K2TiH6 (P-62m)

This crystal was modelled from K2HfH6 (P-62m; itself a constructed crystal) by replacing Hf by Ti.

Structure relaxed by r2SCAN in our DFT code. Also run on that structure: RPA@r2SCAN (VASP). Relaxed separately: the hybrid HSE06 (VASP) and PBEsol (our DFT code).

Computing times, on virtual CPUs of a shared AMD EPYC server
Method | k-points | One run
r2SCAN (our DFT code) | 4×4×7 | 14 s on 1 CPU
PBEsol (our DFT code) | 4×4×7 | 11 s on 1 CPU
MS2 (GPAW) | 4×4×7 | not given
DD-r2SCANH (VASP) | 3×3×4 | not given
HSE06 (VASP) | 3×3×5 | not given
RPA@r2SCAN (VASP) | n/a | not given
PBEsol+DMFT (w2dynamics) | 14×8×8 | not given
One run is the wall time to compute the 9-atom cell from scratch, at fixed geometry with those k-points, plus any analysis of its bands, orbitals and charges, which differs between methods. One run of DD-r2SCANH (VASP) leaves out the run for its permittivity. Semilocal runs correct the energies, forces and stresses of HSE06 (VASP) for a coarse k-mesh, and a single run's time leaves them out. The RPA's time for a cell covers about twenty starts of its program, on the primitive cell and several k-meshes, which count as one run. DMFT's k-points and times are for primitive cells, which can have fewer atoms, and one run covers its bands and all the iterations of its loop.

The RPA's numerical error is about 5 meV per atom in a crystal with a clear gap and 15 in one without, or at times three times that, so it doesn't resolve smaller differences. The HSE06 k-mesh is coarse, which can put its gap about 0.05 eV off.

data_K2TiH6
_symmetry_space_group_name_H-M 'P-62m'
_symmetry_Int_Tables_number 189
_cell_length_a 6.185
_cell_length_b 6.185
_cell_length_c 3.093
_cell_angle_alpha 90
_cell_angle_beta 90
_cell_angle_gamma 120
loop_
_atom_site_label
_atom_site_fract_x
_atom_site_fract_y
_atom_site_fract_z
H1 0 0.1879 0
H2 0 0.7062 0.5
K1 0.3333 0.6667 0
Ti1 0 0 0.5

At 0 K, r2SCAN finds no imaginary vibration at the zone centre.

Band gap (eV): r2SCAN gives 3.30, HSE06 gives 4.12, PBEsol gives 2.93
Formation energy (eV/atom): r2SCAN gives −0.315, HSE06 gives −0.279, PBEsol gives −0.300, RPA@r2SCAN gives −0.254
Volume per atom (Å³): r2SCAN gives 11.39, HSE06 gives 11.39, PBEsol gives 11.14
Mean static permittivity: r2SCAN gives 8.9, PBEsol gives 8.5
Bulk modulus (GPa): HSE06 gives 42, PBEsol gives 41
Harmonic-mean electron mass (m_e): r2SCAN gives 2.275, HSE06 gives 2.182, PBEsol gives 2.274
Harmonic-mean hole mass (m_e): r2SCAN gives 2.84, HSE06 gives 2.58, PBEsol gives 2.86
Long-wavelength refractive index: r2SCAN gives 2.00, PBEsol gives 2.08

In r2SCAN the gap is indirect; the valence edge is mainly H s and Ti d; the conduction edge is mainly Ti d. Dynamical mean-field theory (PBEsol+DMFT in w2dynamics; U = 3.7 eV and J = 0.57 eV on Ti d) describes the paramagnet at 600 K. Such results depend on U and J, and a gap is typically 0.6 eV off. The paramagnet is an insulator, whose states are 40% Ti d just below the gap and 76% just above. It has a gap of about 2.8 eV and no large unscreened d moment.